Relaxed structures from a DFT study of S on Al's site at the 1/2⟨110⟩ edge dislocation in Al (Fm-3m)

They can include metastable forms and reference structures, such as a clean host or a free molecule. Learned potentials proposed many of the starting structures, and made any amorphous part.

The defect in the dipole's cell (Al743S), relaxed in PBEsol with the first 506 atoms held:
744
Lattice="44.2214 0 0 0.0733 27.8419 2.4589 0 0 9.8355" pbc="T T T"
Al 5.705 1.381 0.748
Al 17.616 1.38 0.744
Al 8.663 1.494 0.717
Al 11.652 1.538 0.703
Al 14.649 1.497 0.713
Al 44.054 1.094 0.795
Al 2.763 1.239 0.775
Al 20.571 1.227 0.774
Al 29.549 7.71 0.784
Al 32.38 7.662 0.786
Al 35.214 7.672 0.785
Al 38.047 7.735 0.78
Al 26.724 7.805 0.781
Al 40.875 7.838 0.775
Al 23.913 7.932 0.781
Al 43.688 7.966 0.775
Al 2.254 8.104 0.787
Al 21.132 8.079 0.795
Al 18.395 8.247 0.841
Al 4.997 8.258 0.827
Al 7.69 8.405 0.917
Al 15.707 8.394 0.939
Al 10.361 8.413 1.019
Al 13.035 8.398 1.031
Al 7.086 3.719 1.524
Al 16.238 3.718 1.517
Al 10.112 3.793 1.476
Al 13.195 3.79 1.47
Al 39.597 3.172 1.621
Al 25.085 3.265 1.61
Al 42.499 3.298 1.605
Al 1.188 3.435 1.587
Al 22.164 3.411 1.589
Al 4.118 3.578 1.564
Al 19.221 3.568 1.561
Al 30.992 10.008 1.591
Al 33.796 9.988 1.591
Al 36.602 10.023 1.591
Al 28.193 10.083 1.593
Al 39.405 10.11 1.591
Al 25.406 10.202 1.598
Al 42.198 10.234 1.595
Al 0.751 10.38 1.605
Al 22.637 10.352 1.61
Al 3.505 10.539 1.625
Al 19.889 10.521 1.634
Al 0.529 17.454 1.637
Al 3.306 17.599 1.646
Al 20.097 17.596 1.641
Al 6.101 17.719 1.649
Al 17.312 17.719 1.646
Al 8.904 17.8 1.65
Al 11.71 17.828 1.65
Al 14.514 17.8 1.649
Al 6.241 10.697 1.658
Al 17.155 10.689 1.668
Al 8.977 10.79 1.696
Al 11.7 10.8 1.716
Al 14.421 10.78 1.704
Al 11.655 6.036 2.095
Al 8.524 6.027 2.199
Al 14.783 6.018 2.173
Al 5.454 5.922 2.335
Al 17.883 5.912 2.322
Al 32.364 5.342 2.441
Al 29.497 5.393 2.436
Al 35.23 5.352 2.439
Al 38.097 5.42 2.431
Al 26.625 5.492 2.425
Al 40.967 5.527 2.42
Al 23.745 5.62 2.411
Al 43.842 5.652 2.407
Al 2.512 5.784 2.388
Al 20.845 5.761 2.386
Al 40.745 12.508 2.413
Al 24.095 12.63 2.425
Al 43.51 12.657 2.426
Al 2.047 12.819 2.445
Al 21.346 12.799 2.448
Al 1.468 26.739 2.443
Al 22.008 26.727 2.445
Al 4.394 26.88 2.424
Al 19.069 26.879 2.423
Al 7.321 27.003 2.404
Al 16.133 27.007 2.401
Al 4.802 12.976 2.467
Al 18.598 12.964 2.473
Al 7.563 13.094 2.491
Al 10.326 13.146 2.512
Al 13.083 13.143 2.515
Al 15.841 13.085 2.497
Al 1.818 19.867 2.466
Al 4.633 19.992 2.464
Al 18.784 19.995 2.46
Al 7.463 20.091 2.46
Al 10.297 20.148 2.455
Al 13.13 20.15 2.454
Al 15.961 20.096 2.456
Al 42.76 26.595 2.463
Al 22.045 1.147 3.245
Al 1.297 1.166 3.244
Al 4.233 1.311 3.221
Al 19.095 1.305 3.219
Al 7.181 1.444 3.191
Al 16.135 1.446 3.186
Al 10.153 1.526 3.166
Al 13.155 1.528 3.164
Al 30.964 7.679 3.245
Al 33.797 7.66 3.245
Al 36.631 7.697 3.241
Al 28.135 7.753 3.241
Al 39.463 7.782 3.236
Al 25.316 7.866 3.239
Al 42.284 7.9 3.233
Al 0.865 8.034 3.237
Al 22.517 8.003 3.244
Al 42.077 14.936 3.246
Al 42.591 1.023 3.263
Al 3.632 8.179 3.261
Al 19.757 8.16 3.271
Al 6.349 8.34 3.325
Al 17.047 8.333 3.343
Al 0.611 15.098 3.266
Al 22.78 15.08 3.26
Al 20.027 15.244 3.281
Al 3.373 15.255 3.282
Al 6.145 15.385 3.292
Al 17.263 15.379 3.293
Al 8.927 15.467 3.3
Al 11.709 15.494 3.305
Al 14.488 15.464 3.302
Al 0.233 22.114 3.297
Al 3.112 22.243 3.283
Al 20.329 22.245 3.282
Al 5.983 22.359 3.272
Al 8.851 22.444 3.263
Al 14.583 22.448 3.261
Al 17.453 22.364 3.269
Al 11.717 22.477 3.258
Al 9.027 8.428 3.433
Al 11.697 8.394 3.499
Al 14.37 8.41 3.452
Al 11.652 3.796 3.923
Al 2.65 3.506 4.036
Al 20.697 3.488 4.035
Al 17.735 3.647 4
Al 5.596 3.651 4.005
Al 8.59 3.769 3.958
Al 14.726 3.768 3.95
Al 32.394 9.991 4.05
Al 35.199 9.999 4.049
Al 38.005 10.061 4.05
Al 41.047 3.233 4.072
Al 23.627 3.337 4.059
Al 43.952 3.366 4.055
Al 29.592 10.04 4.051
Al 26.798 10.138 4.054
Al 40.803 10.168 4.051
Al 24.019 10.274 4.062
Al 43.587 10.305 4.057
Al 21.261 10.434 4.079
Al 2.13 10.458 4.072
Al 4.874 10.62 4.099
Al 18.521 10.609 4.109
Al 15.787 10.747 4.146
Al 7.609 10.757 4.136
Al 43.371 17.377 4.088
Al 1.915 17.529 4.102
Al 21.483 17.522 4.095
Al 4.702 17.663 4.107
Al 18.706 17.662 4.103
Al 7.502 17.765 4.108
Al 10.307 17.821 4.109
Al 13.113 17.821 4.108
Al 15.914 17.766 4.107
Al 1.567 24.467 4.101
Al 4.472 24.598 4.084
Al 18.979 24.6 4.082
Al 7.372 24.71 4.068
Al 16.072 24.715 4.065
Al 10.271 24.779 4.057
Al 13.17 24.782 4.056
Al 10.341 10.801 4.169
Al 13.059 10.794 4.173
Al 10.096 6.039 4.586
Al 13.213 6.032 4.57
Al 6.968 5.985 4.738
Al 16.353 5.978 4.715
Al 19.376 5.836 4.822
Al 3.973 5.853 4.828
Al 11.724 27.094 4.846
Al 33.797 5.339 4.899
Al 28.062 5.438 4.89
Al 30.931 5.361 4.898
Al 36.663 5.38 4.894
Al 39.532 5.47 4.885
Al 25.187 5.554 4.878
Al 42.403 5.588 4.873
Al 1.063 5.718 4.858
Al 22.299 5.689 4.859
Al 39.358 12.445 4.867
Al 25.473 12.552 4.875
Al 42.129 12.58 4.878
Al 0.669 12.738 4.894
Al 22.72 12.714 4.894
Al 3.424 12.899 4.914
Al 19.973 12.884 4.919
Al 6.181 13.042 4.938
Al 17.221 13.032 4.944
Al 0.419 19.799 4.922
Al 3.223 19.931 4.925
Al 20.191 19.933 4.919
Al 6.047 20.046 4.921
Al 17.374 20.05 4.917
Al 8.88 20.126 4.916
Al 14.546 20.129 4.914
Al 11.713 20.156 4.913
Al 44.226 26.667 4.911
Al 2.931 26.811 4.892
Al 20.538 26.804 4.893
Al 5.857 26.946 4.872
Al 17.601 26.947 4.871
Al 8.787 27.05 4.854
Al 14.664 27.054 4.852
Al 8.945 13.128 4.961
Al 14.462 13.121 4.967
Al 11.705 13.151 4.976
Al 8.663 1.494 5.635
Al 11.652 1.538 5.621
Al 14.649 1.497 5.631
Al 44.054 1.094 5.713
Al 2.763 1.239 5.692
Al 20.571 1.227 5.692
Al 5.705 1.381 5.666
Al 17.616 1.38 5.662
Al 29.549 7.71 5.702
Al 32.38 7.662 5.704
Al 35.214 7.672 5.702
Al 38.047 7.735 5.698
Al 26.724 7.805 5.698
Al 40.875 7.838 5.693
Al 23.913 7.932 5.698
Al 43.688 7.966 5.693
Al 2.254 8.104 5.704
Al 21.132 8.079 5.712
Al 4.997 8.258 5.745
Al 43.454 15.017 5.716
Al 1.99 15.178 5.734
Al 21.405 15.164 5.73
Al 4.758 15.325 5.746
Al 18.647 15.317 5.747
Al 1.674 22.179 5.749
Al 4.548 22.304 5.736
Al 18.89 22.308 5.734
Al 7.418 22.407 5.726
Al 16.018 22.412 5.723
Al 10.284 22.468 5.719
Al 13.15 22.47 5.718
Al 18.395 8.247 5.759
Al 7.69 8.405 5.835
Al 7.536 15.433 5.756
Al 15.876 15.428 5.757
Al 10.318 15.488 5.762
Al 13.099 15.486 5.763
Al 10.361 8.413 5.937
Al 13.035 8.397 5.948
Al 15.707 8.394 5.856
Al 7.086 3.719 6.442
Al 16.238 3.718 6.435
Al 10.112 3.792 6.393
Al 13.195 3.789 6.388
Al 39.597 3.172 6.539
Al 25.085 3.265 6.528
Al 42.499 3.298 6.522
Al 1.188 3.435 6.505
Al 22.164 3.411 6.507
Al 4.118 3.578 6.481
Al 19.221 3.568 6.479
Al 30.992 10.008 6.509
Al 33.796 9.988 6.508
Al 36.602 10.023 6.508
Al 28.193 10.083 6.511
Al 39.405 10.11 6.509
Al 25.406 10.202 6.516
Al 42.198 10.234 6.512
Al 0.751 10.38 6.522
Al 22.637 10.352 6.528
Al 3.505 10.539 6.543
Al 20.435 24.532 6.55
Al 5.922 24.658 6.534
Al 17.525 24.662 6.532
Al 8.822 24.752 6.52
Al 11.72 24.79 6.514
Al 14.621 24.756 6.518
Al 19.889 10.521 6.552
Al 6.241 10.697 6.576
Al 17.155 10.689 6.586
Al 8.977 10.79 6.614
Al 11.7 10.8 6.634
Al 14.421 10.78 6.622
Al 0.529 17.454 6.555
Al 3.306 17.599 6.564
Al 20.097 17.596 6.559
Al 6.101 17.719 6.567
Al 17.312 17.719 6.564
Al 8.904 17.8 6.567
Al 11.71 17.828 6.567
Al 14.514 17.8 6.566
Al 0.112 24.398 6.568
Al 3.02 24.534 6.551
Al 11.655 6.036 7.013
Al 8.525 6.027 7.116
Al 14.782 6.018 7.09
Al 17.883 5.912 7.24
Al 38.097 5.42 7.349
Al 26.625 5.492 7.343
Al 40.967 5.527 7.338
Al 23.745 5.62 7.328
Al 43.842 5.652 7.325
Al 2.512 5.784 7.306
Al 20.845 5.761 7.304
Al 5.454 5.922 7.253
Al 40.745 12.508 7.331
Al 24.095 12.63 7.343
Al 43.51 12.657 7.344
Al 4.394 26.88 7.342
Al 19.069 26.879 7.341
Al 7.321 27.003 7.321
Al 16.133 27.007 7.319
Al 10.255 27.081 7.307
Al 13.195 27.084 7.307
Al 32.364 5.342 7.358
Al 29.497 5.393 7.354
Al 35.23 5.352 7.356
Al 2.047 12.819 7.362
Al 21.346 12.799 7.365
Al 4.802 12.976 7.385
Al 18.598 12.964 7.391
Al 7.563 13.094 7.408
Al 10.326 13.146 7.43
Al 13.083 13.143 7.433
Al 15.841 13.085 7.415
Al 1.818 19.867 7.383
Al 4.633 19.992 7.382
Al 18.784 19.995 7.377
Al 7.463 20.091 7.377
Al 10.297 20.148 7.373
Al 13.13 20.15 7.372
Al 15.961 20.096 7.374
Al 42.76 26.595 7.38
Al 1.468 26.739 7.361
Al 22.008 26.727 7.363
Al 4.233 1.311 8.139
Al 19.095 1.305 8.136
Al 7.181 1.444 8.108
Al 16.135 1.446 8.104
Al 10.153 1.526 8.083
Al 13.154 1.528 8.081
Al 42.591 1.023 8.18
Al 22.045 1.147 8.163
Al 1.297 1.166 8.161
Al 30.964 7.68 8.162
Al 33.797 7.66 8.162
Al 36.631 7.697 8.159
Al 28.135 7.753 8.158
Al 39.463 7.782 8.153
Al 25.316 7.866 8.156
Al 42.284 7.9 8.15
Al 0.865 8.034 8.155
Al 22.518 8.003 8.161
Al 3.632 8.179 8.178
Al 19.757 8.159 8.188
Al 6.349 8.34 8.242
Al 42.077 14.936 8.164
Al 0.611 15.098 8.184
Al 22.78 15.08 8.178
Al 20.027 15.244 8.198
Al 3.373 15.255 8.199
Al 6.145 15.385 8.21
Al 17.263 15.379 8.211
Al 8.927 15.467 8.218
Al 11.709 15.494 8.223
Al 14.488 15.464 8.22
Al 0.233 22.114 8.215
Al 3.112 22.243 8.201
Al 20.329 22.245 8.2
Al 5.983 22.359 8.19
Al 8.851 22.444 8.18
Al 14.583 22.448 8.178
Al 17.453 22.364 8.187
Al 11.717 22.477 8.176
Al 17.047 8.334 8.26
Al 9.026 8.428 8.35
Al 11.697 8.394 8.416
Al 14.37 8.41 8.369
Al 11.652 3.796 8.841
Al 17.735 3.647 8.917
Al 5.597 3.651 8.922
Al 8.59 3.769 8.875
Al 14.726 3.768 8.867
Al 41.047 3.233 8.989
Al 23.627 3.337 8.976
Al 43.952 3.366 8.972
Al 2.649 3.506 8.953
Al 20.697 3.488 8.953
Al 29.592 10.04 8.968
Al 32.394 9.991 8.967
Al 35.199 9.999 8.967
Al 26.798 10.138 8.971
Al 38.005 10.061 8.967
Al 40.803 10.168 8.969
Al 24.019 10.274 8.979
Al 43.587 10.305 8.975
Al 21.261 10.434 8.996
Al 2.13 10.458 8.99
Al 4.874 10.62 9.017
Al 18.522 10.609 9.026
Al 43.371 17.377 9.005
Al 1.915 17.529 9.019
Al 21.483 17.522 9.012
Al 4.702 17.663 9.024
Al 18.706 17.662 9.021
Al 7.502 17.765 9.025
Al 10.307 17.821 9.026
Al 13.113 17.821 9.025
Al 15.914 17.766 9.024
Al 1.567 24.467 9.018
Al 4.472 24.598 9.001
Al 18.979 24.6 8.999
Al 7.372 24.71 8.985
Al 16.072 24.715 8.983
Al 10.271 24.779 8.975
Al 13.17 24.782 8.974
Al 15.787 10.747 9.063
Al 7.609 10.757 9.053
Al 10.341 10.801 9.086
Al 13.059 10.794 9.09
Al 10.095 6.039 9.503
Al 13.213 6.032 9.488
Al 16.352 5.978 9.631
Al 19.376 5.836 9.739
Al 3.973 5.853 9.745
Al 6.968 5.985 9.654
Al 33.797 5.339 9.816
Al 28.062 5.438 9.807
Al 30.931 5.361 9.815
Al 36.663 5.38 9.811
Al 39.532 5.47 9.802
Al 25.187 5.554 9.795
Al 42.403 5.588 9.79
Al 1.063 5.718 9.775
Al 22.299 5.689 9.777
Al 39.358 12.445 9.784
Al 25.473 12.552 9.792
Al 42.129 12.58 9.795
Al 0.669 12.738 9.811
Al 22.72 12.714 9.812
Al 3.424 12.899 9.832
Al 19.973 12.884 9.837
Al 0.419 19.799 9.839
Al 3.223 19.932 9.842
Al 20.191 19.933 9.836
Al 6.047 20.046 9.838
Al 17.374 20.05 9.834
Al 8.88 20.126 9.833
Al 14.546 20.129 9.831
Al 11.713 20.156 9.83
Al 44.226 26.667 9.828
Al 2.931 26.811 9.81
Al 20.538 26.804 9.81
Al 5.857 26.946 9.79
Al 17.601 26.948 9.788
Al 8.787 27.05 9.771
Al 11.724 27.094 9.764
Al 14.664 27.054 9.77
Al 6.181 13.042 9.855
Al 17.221 13.032 9.861
Al 8.945 13.128 9.878
Al 14.462 13.122 9.884
Al 11.705 13.151 9.893
Al 43.454 15.017 10.633
Al 21.405 15.164 10.648
Al 7.418 22.407 10.643
Al 16.018 22.412 10.64
Al 10.284 22.468 10.636
Al 13.15 22.47 10.635
Al 1.99 15.178 10.651
Al 4.758 15.325 10.664
Al 18.647 15.317 10.664
Al 7.536 15.433 10.673
Al 15.876 15.428 10.674
Al 10.318 15.488 10.68
Al 13.099 15.486 10.681
Al 1.674 22.179 10.666
Al 4.548 22.304 10.654
Al 18.89 22.308 10.651
Al 17.525 24.662 11.449
Al 8.822 24.751 11.437
Al 11.72 24.79 11.431
Al 14.621 24.756 11.435
Al 0.112 24.398 11.485
Al 3.02 24.534 11.468
Al 20.435 24.532 11.468
Al 5.922 24.658 11.452
Al 10.255 27.081 12.225
Al 13.195 27.084 12.224
Al 32.336 0.723 0.847
Al 35.273 0.741 0.843
Al 29.399 0.789 0.834
Al 38.204 0.835 0.826
Al 26.46 0.92 0.814
Al 41.132 0.959 0.812
Al 23.517 1.072 0.796
Al 33.787 16.968 1.545
Al 30.901 3.049 1.638
Al 33.799 3.026 1.641
Al 27.998 3.138 1.624
Al 36.696 3.076 1.632
Al 31.067 16.986 1.554
Al 36.518 17.022 1.564
Al 28.334 17.104 1.577
Al 39.25 17.147 1.595
Al 25.606 17.274 1.607
Al 41.992 17.299 1.621
Al 22.861 17.442 1.628
Al 35.107 19.345 2.294
Al 29.77 19.369 2.335
Al 32.441 19.356 2.286
Al 32.404 12.318 2.4
Al 35.189 12.323 2.4
Al 29.623 12.368 2.402
Al 37.971 12.394 2.404
Al 26.852 12.481 2.41
Al 37.776 19.433 2.376
Al 27.094 19.547 2.408
Al 40.489 19.584 2.431
Al 24.364 19.717 2.445
S 32.369 21.829 2.421
Al 43.246 19.726 2.458
Al 21.59 19.863 2.459
Al 30.897 26.301 2.508
Al 33.896 26.275 2.52
Al 36.878 26.343 2.508
Al 27.917 26.418 2.491
Al 39.834 26.467 2.483
Al 24.951 26.577 2.465
Al 33.796 14.641 3.201
Al 31.033 14.664 3.207
Al 36.558 14.689 3.209
Al 28.275 14.764 3.217
Al 39.322 14.791 3.227
Al 25.524 14.908 3.237
Al 30.871 0.733 3.299
Al 33.801 0.706 3.302
Al 27.934 0.846 3.281
Al 36.734 0.777 3.291
Al 39.668 0.894 3.28
Al 24.988 0.995 3.266
Al 26.118 21.964 3.323
Al 41.577 21.983 3.314
Al 23.204 22.11 3.298
Al 38.644 21.856 3.356
Al 35.598 21.747 3.541
Al 29.105 21.798 3.457
Al 29.701 17.042 4.028
Al 32.428 16.969 4.007
Al 35.15 16.994 4.013
Al 37.887 17.073 4.039
Al 32.35 3.027 4.093
Al 35.246 3.039 4.093
Al 29.453 3.084 4.088
Al 38.145 3.119 4.085
Al 26.545 3.196 4.075
Al 26.968 17.181 4.053
Al 40.621 17.223 4.068
Al 24.235 17.36 4.078
Al 39.956 24.197 4.136
Al 24.82 24.313 4.118
Al 42.883 24.33 4.116
Al 21.891 24.462 4.1
Al 30.83 23.974 4.195
Al 33.922 23.951 4.219
Al 37.008 24.073 4.176
Al 27.768 24.157 4.153
Al 31.109 19.395 4.722
Al 33.787 19.386 4.705
Al 28.429 19.442 4.841
Al 36.455 19.359 4.8
Al 31.015 12.337 4.861
Al 33.795 12.314 4.859
Al 28.237 12.42 4.865
Al 36.58 12.353 4.861
Al 39.132 19.51 4.867
Al 25.732 19.636 4.89
Al 41.863 19.657 4.907
Al 22.981 19.793 4.914
Al 29.421 26.33 4.947
Al 26.435 26.498 4.935
Al 41.3 26.532 4.93
Al 23.478 26.653 4.913
Al 32.393 26.243 4.977
Al 35.374 26.275 4.961
Al 38.355 26.403 4.951
Al 29.407 0.784 5.749
Al 38.203 0.833 5.746
Al 26.46 0.92 5.734
Al 41.133 0.958 5.73
Al 23.515 1.071 5.715
Al 29.657 14.71 5.672
Al 32.414 14.653 5.664
Al 35.174 14.66 5.662
Al 37.94 14.733 5.676
Al 26.898 14.83 5.685
Al 40.698 14.863 5.696
Al 24.152 14.995 5.708
Al 21.762 22.178 5.747
Al 32.338 0.721 5.751
Al 35.264 0.735 5.755
Al 27.576 21.885 5.811
Al 40.125 21.921 5.785
Al 24.652 22.04 5.764
Al 43.025 22.046 5.761
Al 37.175 21.797 5.86
Al 30.718 21.774 5.979
Al 33.978 21.75 6.035
Al 30.904 3.047 6.55
Al 28 3.135 6.54
Al 36.695 3.073 6.546
Al 31.069 17.019 6.462
Al 33.786 16.993 6.456
Al 36.519 17.018 6.488
Al 28.334 17.1 6.503
Al 39.251 17.149 6.515
Al 25.605 17.274 6.527
Al 41.992 17.301 6.539
Al 22.862 17.444 6.547
Al 33.797 3.025 6.553
Al 35.496 24.019 6.645
Al 29.273 24.081 6.629
Al 38.488 24.138 6.613
Al 26.288 24.239 6.595
Al 41.424 24.264 6.582
Al 23.35 24.39 6.567
Al 32.366 23.955 6.676
Al 32.445 19.397 7.14
Al 35.104 19.348 7.204
Al 29.784 19.391 7.246
Al 32.404 12.316 7.319
Al 35.189 12.325 7.317
Al 29.623 12.37 7.319
Al 37.971 12.393 7.322
Al 26.852 12.479 7.328
Al 37.777 19.436 7.294
Al 27.097 19.549 7.326
Al 40.485 19.589 7.352
Al 24.367 19.721 7.365
Al 43.244 19.727 7.377
Al 21.591 19.865 7.377
Al 33.892 26.243 7.426
Al 30.898 26.276 7.423
Al 36.873 26.341 7.416
Al 27.92 26.418 7.402
Al 39.83 26.467 7.399
Al 24.955 26.576 7.383
Al 33.796 14.643 8.114
Al 31.033 14.67 8.119
Al 36.559 14.686 8.127
Al 28.274 14.759 8.136
Al 39.321 14.794 8.146
Al 30.869 0.748 8.214
Al 33.804 0.723 8.219
Al 27.933 0.848 8.2
Al 36.736 0.778 8.211
Al 39.667 0.894 8.197
Al 24.989 0.995 8.183
Al 25.524 14.912 8.156
Al 26.1 21.97 8.24
Al 41.582 21.983 8.231
Al 23.201 22.111 8.214
Al 29.038 21.818 8.27
Al 35.693 21.762 8.321
Al 38.665 21.862 8.274
Al 32.35 21.739 8.512
Al 29.7 17.039 8.945
Al 32.428 16.98 8.905
Al 35.153 16.986 8.933
Al 32.35 3.028 9.015
Al 35.246 3.041 9.013
Al 29.452 3.085 9.007
Al 38.147 3.122 9.002
Al 26.543 3.199 8.993
Al 37.884 17.08 8.961
Al 26.972 17.191 8.974
Al 40.619 17.224 8.986
Al 24.236 17.361 8.996
Al 24.816 24.317 9.04
Al 42.883 24.332 9.036
Al 21.891 24.463 9.019
Al 30.805 23.995 9.115
Al 33.953 23.966 9.119
Al 36.996 24.08 9.094
Al 27.779 24.16 9.074
Al 39.962 24.201 9.055
Al 33.761 19.34 9.625
Al 31.125 19.343 9.653
Al 36.433 19.383 9.705
Al 28.448 19.473 9.744
Al 31.012 12.334 9.776
Al 33.796 12.31 9.775
Al 28.236 12.417 9.783
Al 36.581 12.35 9.779
Al 39.124 19.512 9.786
Al 25.738 19.637 9.808
Al 41.861 19.657 9.825
Al 22.984 19.794 9.831
Al 41.301 26.532 9.848
Al 23.479 26.653 9.831
Al 29.407 26.344 9.879
Al 32.396 26.293 9.854
Al 35.385 26.291 9.891
Al 38.359 26.402 9.87
Al 26.432 26.495 9.853
Al 32.414 14.642 10.572
Al 29.651 14.705 10.586
Al 35.178 14.655 10.579
Al 37.942 14.735 10.596
Al 26.896 14.831 10.604
Al 40.699 14.863 10.614
Al 24.151 14.994 10.626
Al 27.545 21.887 10.724
Al 40.133 21.921 10.707
Al 24.644 22.04 10.686
Al 43.025 22.046 10.68
Al 21.761 22.178 10.665
Al 30.459 21.727 10.757
Al 34.282 21.72 10.794
Al 37.2 21.799 10.772
Al 32.387 24.1 11.511
Al 38.484 24.136 11.532
Al 26.292 24.24 11.511
Al 41.425 24.265 11.502
Al 23.351 24.39 11.486
Al 35.485 24.032 11.59
Al 29.289 24.078 11.564
